Relaxed structures: P2/c InNbO4(110) on F-43m ZnTe(110)

2 cells of InNbO4(110) on 3 of ZnTe(110), with [1-10] along [1-1-2]; the film is strained by +2.5% and −1.3% in the plane and −0.4% along its normal. The learned potential PET-MAD placed the film on the substrate, for up to three pairs of terminations. DFT then relaxed up to 6 Å on each side of the interface, with the rest of the substrate held and the rest of the film rigid, and the same atoms of each slab alone.

The strained slab of P2/c InNbO4(110) alone (20 In, 20 Nb and 80 O atoms), relaxed in r2SCAN+rVV10:
120
Lattice="4.303 6.0853 0 -8.606 6.0853 0 0 0 32" pbc="T T F"
O -1.118 3.117 6.77
O -5.421 6.159 6.771
O 0.448 6.251 6.84
O -3.855 9.293 6.84
In 1.773 7.772 7.436
In -2.53 10.814 7.436
Nb -0.114 4.552 7.512
Nb -4.417 7.595 7.512
O 1.507 3.888 7.933
O -2.797 6.931 7.933
O -3.713 3.258 8.063
O -8.016 6.301 8.063
O -1.018 4.839 9.121
O -5.321 7.882 9.121
O 2.449 6.875 9.221
O -1.854 9.917 9.221
Nb 0.057 0.549 9.776
Nb -4.246 3.592 9.776
In 2.251 3.564 9.846
In -2.052 6.606 9.846
O 0.408 2.393 10.034
O -3.895 5.435 10.034
O -0.211 7.573 10.049
O -4.514 10.616 10.049
O -2.662 2.937 10.835
O -6.965 5.98 10.836
O 1.057 5.058 10.891
O -3.246 8.101 10.891
In -0.78 3.828 11.111
In -5.083 6.87 11.111
Nb 1.353 6.913 11.098
Nb -2.95 9.956 11.099
O 3.238 6.732 11.631
O -1.065 9.775 11.631
O -1.7 5.676 11.793
O -6.003 8.719 11.793
O 0.654 7.237 12.815
O -3.649 10.279 12.815
O -0.019 3.164 12.968
O -4.322 6.207 12.968
Nb 1.89 3.007 13.491
Nb -2.413 6.05 13.491
In 4.043 6.063 13.482
In -0.26 9.106 13.482
O -2.694 3.945 13.74
O 2.218 4.853 13.707
O -6.997 6.987 13.74
O -2.085 7.895 13.707
O -1.463 1.427 14.593
O -5.766 4.469 14.593
O -0.855 5.378 14.557
O -5.158 8.421 14.557
Nb -1.137 3.273 14.808
Nb -5.439 6.315 14.808
In 1.013 6.303 14.815
In -3.29 9.346 14.815
O 0.77 3.116 15.331
O -3.533 6.159 15.331
O 0.1 8.173 15.484
O -4.203 11.215 15.484
O -1.831 3.633 16.518
O -6.134 6.676 16.518
O 1.8 5.646 16.671
O -2.503 8.689 16.671
In 1.558 2.459 17.185
In -2.745 5.502 17.185
Nb 3.708 5.488 17.194
Nb -0.595 8.531 17.194
O -0.266 1.249 17.409
O -4.569 4.291 17.409
O -0.876 6.426 17.443
O -5.179 9.469 17.443
O 0.355 3.908 18.296
O -3.947 6.951 18.296
O 0.964 7.86 18.26
O -3.339 10.902 18.26
In -1.472 2.699 18.518
In -5.775 5.742 18.518
Nb 0.682 5.754 18.51
Nb -3.621 8.797 18.51
O 2.588 5.598 19.033
O -1.715 8.64 19.033
O -2.384 4.569 19.186
O -6.687 7.612 19.186
O -0.033 6.133 20.209
O -4.336 9.176 20.209
O -0.67 2.036 20.367
O -4.972 5.078 20.367
Nb 1.214 1.852 20.897
Nb -3.088 4.895 20.897
In 3.353 4.938 20.881
In -0.95 7.981 20.881
O 1.514 3.705 21.118
O -2.789 6.748 21.118
O -3.378 2.785 21.169
O -7.681 5.827 21.169
O -1.525 4.228 21.95
O -5.828 7.27 21.95
O 2.161 6.365 21.962
O -2.142 9.407 21.962
In 0.309 5.197 22.148
In -3.994 8.239 22.148
Nb -1.792 2.122 22.226
Nb -6.095 5.165 22.226
O 0.116 1.881 22.779
O -4.187 4.924 22.779
O -0.717 6.964 22.87
O -5.02 10.007 22.87
O -2.33 2.451 23.934
O -6.633 5.493 23.934
O 1.054 4.887 24.059
O -3.249 7.929 24.059
Nb 2.673 4.213 24.476
Nb -1.63 7.256 24.476
In -3.509 4.029 24.55
In -7.812 7.071 24.55
O -2.204 5.561 25.151
O 3.68 5.648 25.215
O -6.507 8.604 25.151
O -0.623 8.69 25.215
